Relaxed structures from a DFT study of Cl on Se's site next to O on Se's site in WSe2 (P63/mmc); 2H polytype, at the measured lattice

They can include metastable forms, forms that only their symmetry keeps from distorting, and reference structures, such as a clean host or a free molecule. Many lattices were held, and may come from another functional. Learned potentials proposed many of the starting structures, and made any amorphous part.

A supercell with the defect (1 Cl, 1 O, 78 Se and 40 W atoms, charge +1), relaxed in r2SCAN:
120
Lattice="6.564 -11.3692 0 3.282 0 12.96 -11.487 -8.5269 0" pbc="T T T"
Se -3.283 -18.946 1.568
Se -4.923 -16.106 1.573
Se -1.642 -16.107 1.571
Se -6.564 -13.264 1.572
Se -3.283 -13.263 1.57
Se 0.001 -13.264 1.573
Se 3.282 -13.263 1.577
Se -8.203 -10.422 1.568
Se -4.923 -10.422 1.57
Se -1.642 -10.422 1.571
Se 1.641 -10.422 1.574
Se 4.922 -10.423 1.578
Se -6.565 -7.579 1.57
Se -3.281 -7.579 1.571
Se 0 -7.578 1.572
Se 3.281 -7.581 1.574
Se -4.923 -4.738 1.572
Se -1.642 -4.737 1.574
Se 1.641 -4.738 1.573
Se -0.003 -1.897 1.573
W -4.92 -18.001 3.243
W -1.641 -18.002 3.239
W -6.565 -15.159 3.241
W -3.283 -15.157 3.24
W 0 -15.159 3.24
W -8.205 -12.314 3.24
W -4.921 -12.315 3.24
W -1.641 -12.316 3.24
W 1.641 -12.315 3.243
W 4.925 -12.317 3.247
W -9.845 -9.473 3.232
W -6.566 -9.473 3.239
W -3.283 -9.474 3.239
W -0.002 -9.474 3.241
W 3.282 -9.474 3.244
W -4.923 -6.632 3.24
W -1.641 -6.632 3.241
W 1.641 -6.631 3.243
W -3.284 -3.791 3.242
W 0 -3.789 3.242
Se -3.28 -18.955 4.908
Se -4.923 -16.106 4.909
Se -1.642 -16.107 4.908
Se -6.564 -13.261 4.909
Se -3.281 -13.263 4.908
Se -0.001 -13.264 4.909
Se 3.282 -13.265 4.912
Se -8.211 -10.417 4.907
Se -4.925 -10.419 4.907
Se -1.643 -10.421 4.908
Se 1.639 -10.421 4.912
Se 4.926 -10.421 4.913
Se -6.565 -7.58 4.908
Se -3.282 -7.579 4.908
Se -0.001 -7.579 4.91
Se 3.282 -7.577 4.911
Se -4.925 -4.738 4.91
Se -1.641 -4.737 4.911
Se 1.642 -4.734 4.911
Se 0.009 -1.891 4.91
Se -3.28 -15.168 8.039
Se -0.006 -15.176 8.037
Se 3.291 -15.16 8.044
Se -4.925 -12.312 8.038
Se -1.632 -12.316 8.034
Se 1.666 -12.321 8.04
Se -3.293 -9.472 8.038
Se 0.013 -9.467 8.041
Se -4.945 -6.647 8.046
Se -1.635 -6.615 8.043
Se 4.934 -6.628 8.043
Se -1.695 -18.066 8.062
Se 5.012 -12.334 8.065
Se -6.645 -9.492 8.063
Se 3.314 -9.48 8.051
Se 6.624 -9.533 8.064
Se 1.653 -6.604 8.051
Se 0.032 -3.71 8.067
Se 3.264 -3.712 8.066
O 1.646 -0.948 8.761
W -1.649 -16.123 9.713
W 1.637 -16.114 9.707
W -3.277 -13.264 9.703
W 0.009 -13.271 9.701
W 3.306 -13.269 9.714
W -4.936 -10.422 9.712
W -1.638 -10.419 9.702
W 1.657 -10.423 9.708
W 4.958 -10.436 9.726
W -6.592 -7.598 9.725
W -3.285 -7.578 9.706
W 0.007 -7.568 9.709
W 3.296 -7.573 9.712
W 6.576 -7.588 9.714
W -1.63 -4.72 9.717
W 1.649 -4.703 9.728
W 4.926 -4.724 9.715
W 8.209 -10.513 9.765
W 0.085 -1.849 9.767
W 3.208 -1.85 9.768
Se -1.659 -18.005 11.397
Se -3.276 -15.153 11.378
Se -0.001 -15.163 11.374
Se 3.278 -15.164 11.38
Se -4.911 -12.316 11.378
Se -1.631 -12.316 11.37
Se 1.65 -12.321 11.373
Se 4.942 -12.332 11.397
Se -6.572 -9.49 11.397
Se -3.28 -9.474 11.372
Se 0.008 -9.472 11.371
Se 3.298 -9.475 11.38
Se 6.59 -9.475 11.396
Se -4.929 -6.64 11.381
Se -1.64 -6.627 11.376
Se 1.651 -6.623 11.382
Se 4.935 -6.628 11.379
Se -0.002 -3.77 11.398
Se 3.298 -3.771 11.396
Cl 1.647 -0.946 11.486

A supercell with the defect (1 O, 79 Se and 40 W atoms), relaxed in r2SCAN:
120
Lattice="6.564 -11.3692 0 3.282 0 12.96 -11.487 -8.5269 0" pbc="T T T"
Se -3.284 -18.95 1.57
Se -4.925 -16.105 1.568
Se -1.644 -16.108 1.566
Se -6.561 -13.26 1.57
Se -3.291 -13.26 1.567
Se -0.003 -13.263 1.566
Se 3.282 -13.264 1.569
Se -8.205 -10.423 1.571
Se -4.927 -10.429 1.568
Se -1.646 -10.423 1.566
Se 1.64 -10.422 1.567
Se 4.922 -10.423 1.571
Se -6.566 -7.582 1.569
Se -3.283 -7.58 1.568
Se -0.001 -7.578 1.569
Se 3.281 -7.579 1.57
Se -4.924 -4.739 1.567
Se -1.642 -4.738 1.57
Se 1.642 -4.737 1.571
Se -0.001 -1.897 1.571
W -4.924 -18 3.239
W -1.641 -18.001 3.238
W -6.565 -15.156 3.237
W -3.285 -15.157 3.235
W -0.001 -15.16 3.233
W -8.204 -12.316 3.241
W -4.925 -12.316 3.244
W -1.645 -12.317 3.235
W 1.641 -12.316 3.235
W 4.923 -12.316 3.24
W -9.847 -9.475 3.239
W -6.565 -9.475 3.239
W -3.287 -9.475 3.234
W -0.002 -9.475 3.234
W 3.282 -9.475 3.238
W -4.924 -6.632 3.237
W -1.643 -6.632 3.238
W 1.64 -6.631 3.24
W -3.285 -3.791 3.237
W 0 -3.791 3.24
Se -3.282 -18.948 4.908
Se -4.925 -16.105 4.906
Se -1.642 -16.104 4.905
Se -6.565 -13.265 4.911
Se -3.283 -13.266 4.905
Se 0.001 -13.265 4.9
Se 3.28 -13.264 4.907
Se -8.207 -10.421 4.909
Se -4.924 -10.419 4.91
Se -1.644 -10.419 4.901
Se 1.638 -10.422 4.906
Se 4.923 -10.421 4.909
Se -6.564 -7.578 4.907
Se -3.284 -7.58 4.905
Se -0.002 -7.581 4.906
Se 3.281 -7.579 4.908
Se -4.926 -4.737 4.906
Se -1.644 -4.738 4.908
Se 1.641 -4.737 4.91
Se -0.001 -1.894 4.91
Se -1.636 -12.316 7.875
Se -3.284 -15.142 8.049
Se -4.906 -12.331 8.049
Se -1.633 -17.998 8.059
Se 3.289 -15.159 8.071
Se 0.014 -15.143 8.051
Se 1.634 -12.331 8.051
Se 4.917 -12.317 8.075
Se -6.559 -9.474 8.06
Se -3.261 -9.474 8.051
Se -0.013 -9.477 8.052
Se 3.283 -9.476 8.063
Se 6.569 -9.467 8.07
Se -4.911 -6.628 8.07
Se -1.639 -6.631 8.072
Se 1.635 -6.638 8.075
Se 4.924 -6.633 8.069
Se 0.007 -3.791 8.078
Se 3.293 -3.796 8.073
Se 1.643 -0.948 8.072
W -1.635 -16.087 9.714
W 1.642 -16.094 9.735
W 3.266 -13.266 9.737
W -3.183 -13.21 9.666
W -0.09 -13.208 9.667
W -1.638 -10.531 9.668
W -4.902 -10.431 9.714
W 1.628 -10.431 9.719
W 4.922 -10.418 9.737
W 8.213 -10.413 9.734
W -6.555 -7.577 9.731
W -3.27 -7.591 9.737
W -0.01 -7.596 9.738
W 3.281 -7.583 9.737
W 6.575 -7.561 9.733
W -1.638 -4.739 9.744
W 1.649 -4.743 9.744
W 4.949 -4.74 9.735
W -0.001 -1.892 9.743
W 3.292 -1.896 9.735
O -1.637 -12.317 10.725
Se -1.631 -17.979 11.394
Se 3.276 -15.154 11.408
Se -3.241 -15.085 11.376
Se -0.029 -15.088 11.377
Se -4.835 -12.323 11.377
Se 1.563 -12.324 11.379
Se 4.91 -12.313 11.406
Se -6.538 -9.479 11.394
Se -3.233 -9.538 11.378
Se -0.045 -9.543 11.38
Se 3.266 -9.484 11.399
Se 6.573 -9.458 11.4
Se -4.918 -6.631 11.402
Se -1.64 -6.644 11.41
Se 1.637 -6.648 11.407
Se 4.935 -6.63 11.404
Se 0.006 -3.789 11.411
Se 3.306 -3.792 11.404
Se 1.651 -0.941 11.403
